Relaxed structures: Fm-3m Al(111) on P63/mmc MnBi(10-10)

15 cells of Al(111) on 4 of MnBi(10-10), with [2-31] along [1-21-3]; the film is strained by +0.9% and −1.0% in the plane and +0.2% along its normal. The learned potential PET-MAD placed the film on the substrate, for up to three pairs of terminations. DFT then relaxed up to 6 Å on each side of the interface, with the rest of the substrate held and the rest of the film rigid, and the same atoms of each slab alone.

The interface (Al90Bi32Mn32), relaxed in r2SCAN+rVV10:
154
Lattice="4.28 5.9977 0 -12.84 5.9977 0 0 0 40.96" pbc="T T F"
Bi 0 1.499 6.739
Bi -8.56 7.497 6.739
Bi -4.28 7.497 6.739
Bi 0 7.497 6.739
Mn -6.42 2.999 7.974
Mn -2.14 2.999 7.974
Mn 2.14 2.999 7.974
Mn -10.7 5.998 7.974
Mn -6.42 5.998 7.974
Mn -2.14 5.998 7.974
Mn 2.14 5.998 7.974
Mn -6.42 8.997 7.974
Bi -8.56 4.498 9.21
Bi -4.28 4.498 9.21
Bi 0 4.498 9.21
Bi -8.56 10.496 9.21
Bi -2.14 1.499 10.445
Bi -10.7 7.497 10.445
Bi -6.42 7.497 10.445
Bi -2.14 7.497 10.445
Mn 0 0 11.681
Mn -4.28 2.999 11.681
Mn 0 2.999 11.681
Mn -8.56 5.998 11.681
Mn -4.28 5.998 11.681
Mn 0 5.998 11.681
Mn -8.56 8.997 11.681
Mn -4.28 8.997 11.681
Bi -6.42 4.498 12.916
Bi -2.14 4.498 12.916
Bi 2.14 4.498 12.916
Bi -6.42 10.496 12.916
Bi 0 1.499 14.152
Bi -8.56 7.497 14.152
Bi -4.28 7.497 14.152
Bi 0 7.497 14.152
Mn -6.394 3.012 15.427
Mn -2.137 3.027 15.424
Mn 2.093 2.982 15.422
Mn -10.711 5.982 15.41
Mn -6.431 5.998 15.418
Mn -2.132 6.032 15.439
Mn 2.132 6.013 15.416
Mn -6.428 8.974 15.414
Bi -8.577 4.456 16.645
Bi -0.004 4.54 16.637
Bi -8.592 10.43 16.604
Bi -4.278 4.565 16.701
Bi -2.189 1.569 17.971
Bi -10.845 7.448 17.97
Bi -6.487 7.474 17.957
Bi -2.079 7.578 17.997
Mn 4.081 5.884 19.047
Mn -8.687 6.014 19.121
Mn -4.345 8.85 19.311
Mn -4.206 3.134 19.364
Mn -4.243 6.125 19.41
Bi 1.872 4.341 19.738
Mn -8.722 8.647 19.723
Bi -1.882 4.606 19.804
Bi -6.514 4.545 19.941
Mn 0.116 6.532 19.885
Bi -6.567 10.417 19.868
Mn -0.147 2.364 20.044
Al -3.997 7.554 21.93
Al -0.813 0.712 22.039
Al -3.433 1.998 22.029
Al -8.813 7.105 22.004
Al -3.713 4.759 22.237
Al 1.461 2.334 22.265
Al -5.955 3.071 22.327
Al -8.56 4.311 22.312
Al 1.117 5.23 22.349
Al -1.419 6.35 22.261
Al -6.575 8.703 22.271
Al -9.136 9.909 22.279
Al -1.094 3.465 22.385
Al -11.113 5.589 22.393
Al -6.231 5.996 22.353
Al -2.735 3.413 24.537
Al 2.123 3.803 24.541
Al -7.865 5.824 24.545
Al -3.011 6.218 24.512
Al 1.86 6.631 24.516
Al -0.685 7.791 24.549
Al -8.151 8.587 24.539
Al -3.292 9.008 24.542
Al -0.132 2.157 24.573
Al -5.293 4.617 24.561
Al -0.446 5.007 24.583
Al -10.397 7.013 24.573
Al -5.528 7.424 24.566
Al -5.881 10.197 24.565
Al -8.452 11.406 24.558
Al -1.761 2.092 26.846
Al -4.329 3.291 26.846
Al 0.522 3.691 26.846
Al -6.897 4.491 26.846
Al -2.046 4.89 26.846
Al 2.805 5.29 26.846
Al -9.465 5.69 26.846
Al -4.614 6.09 26.846
Al 0.237 6.49 26.846
Al -12.033 6.89 26.846
Al -7.182 7.29 26.846
Al -2.332 7.689 26.846
Al -9.75 8.489 26.846
Al -4.899 8.889 26.846
Al -7.468 10.088 26.846
Al -0.81 0.759 29.147
Al -3.378 1.958 29.147
Al 1.473 2.358 29.147
Al -5.946 3.158 29.147
Al -1.095 3.558 29.147
Al -8.514 4.357 29.147
Al -3.663 4.757 29.147
Al 1.188 5.157 29.147
Al -11.082 5.557 29.147
Al -6.231 5.957 29.147
Al -1.38 6.357 29.147
Al -8.799 7.156 29.147
Al -3.948 7.556 29.147
Al -6.516 8.756 29.147
Al -9.084 9.955 29.147
Al -0.145 2.235 31.444
Al -2.713 3.435 31.444
Al 2.138 3.834 31.444
Al -5.28 4.634 31.444
Al -0.43 5.034 31.444
Al -7.849 5.834 31.444
Al -2.998 6.234 31.444
Al 1.853 6.633 31.444
Al -10.417 7.033 31.444
Al -5.566 7.433 31.444
Al -0.715 7.833 31.444
Al -8.134 8.633 31.444
Al -3.283 9.033 31.444
Al -5.851 10.232 31.444
Al -8.419 11.432 31.444
Al -1.768 2.113 33.763
Al -4.336 3.312 33.763
Al 0.514 3.712 33.763
Al -6.904 4.512 33.763
Al -2.054 4.912 33.763
Al 2.797 5.311 33.763
Al -9.472 5.711 33.763
Al -4.622 6.111 33.763
Al 0.229 6.511 33.763
Al -12.04 6.911 33.763
Al -7.19 7.311 33.763
Al -2.339 7.71 33.763
Al -9.758 8.51 33.763
Al -4.907 8.91 33.763
Al -7.475 10.11 33.763

The strained slab of Fm-3m Al(111) alone (Al90), relaxed in r2SCAN+rVV10:
90
Lattice="4.28 5.9977 0 -12.84 5.9977 0 0 0 25.6" pbc="T T F"
Al -0.91 0.688 7.069
Al -3.478 1.888 7.069
Al 1.373 2.287 7.069
Al -6.046 3.087 7.069
Al -1.195 3.487 7.069
Al -8.614 4.287 7.069
Al -3.763 4.686 7.069
Al 1.087 5.086 7.069
Al -11.182 5.486 7.069
Al -6.331 5.886 7.069
Al -1.481 6.286 7.069
Al -8.899 7.086 7.069
Al -4.049 7.486 7.069
Al -6.617 8.685 7.069
Al -9.185 9.884 7.069
Al -0.224 2.165 9.362
Al -2.792 3.365 9.362
Al 2.058 3.765 9.362
Al -5.36 4.564 9.362
Al -0.51 4.964 9.362
Al -7.928 5.764 9.362
Al -3.078 6.164 9.362
Al 1.773 6.564 9.362
Al -10.496 6.963 9.362
Al -5.646 7.363 9.362
Al -0.795 7.763 9.362
Al -8.214 8.563 9.362
Al -3.363 8.963 9.362
Al -5.931 10.162 9.362
Al -8.499 11.362 9.362
Al -1.847 2.038 11.649
Al -4.415 3.238 11.649
Al 0.436 3.638 11.649
Al -6.983 4.437 11.649
Al -2.132 4.837 11.649
Al 2.719 5.237 11.649
Al -9.551 5.637 11.649
Al -4.7 6.037 11.649
Al 0.15 6.437 11.649
Al -12.119 6.836 11.649
Al -7.268 7.236 11.649
Al -2.418 7.636 11.649
Al -9.836 8.436 11.649
Al -4.986 8.836 11.649
Al -7.554 10.035 11.649
Al -0.896 0.705 13.951
Al -3.464 1.905 13.951
Al 1.387 2.305 13.951
Al -6.032 3.104 13.951
Al -1.181 3.504 13.951
Al -8.6 4.304 13.951
Al -3.749 4.704 13.951
Al 1.102 5.104 13.951
Al -11.168 5.504 13.951
Al -6.317 5.904 13.951
Al -1.466 6.303 13.951
Al -8.885 7.103 13.951
Al -4.034 7.503 13.951
Al -6.602 8.702 13.951
Al -9.17 9.902 13.951
Al -0.231 2.182 16.248
Al -2.799 3.381 16.248
Al 2.052 3.781 16.248
Al -5.367 4.581 16.248
Al -0.516 4.981 16.248
Al -7.935 5.78 16.248
Al -3.084 6.18 16.248
Al 1.767 6.58 16.248
Al -10.503 6.98 16.248
Al -5.652 7.38 16.248
Al -0.801 7.78 16.248
Al -8.22 8.579 16.248
Al -3.369 8.979 16.248
Al -5.937 10.179 16.248
Al -8.505 11.378 16.248
Al -1.854 2.059 18.567
Al -4.422 3.259 18.567
Al 0.428 3.659 18.567
Al -6.99 4.458 18.567
Al -2.14 4.858 18.567
Al 2.711 5.258 18.567
Al -9.558 5.658 18.567
Al -4.708 6.058 18.567
Al 0.143 6.458 18.567
Al -12.126 6.857 18.567
Al -7.276 7.257 18.567
Al -2.425 7.657 18.567
Al -9.844 8.457 18.567
Al -4.993 8.857 18.567
Al -7.561 10.056 18.567
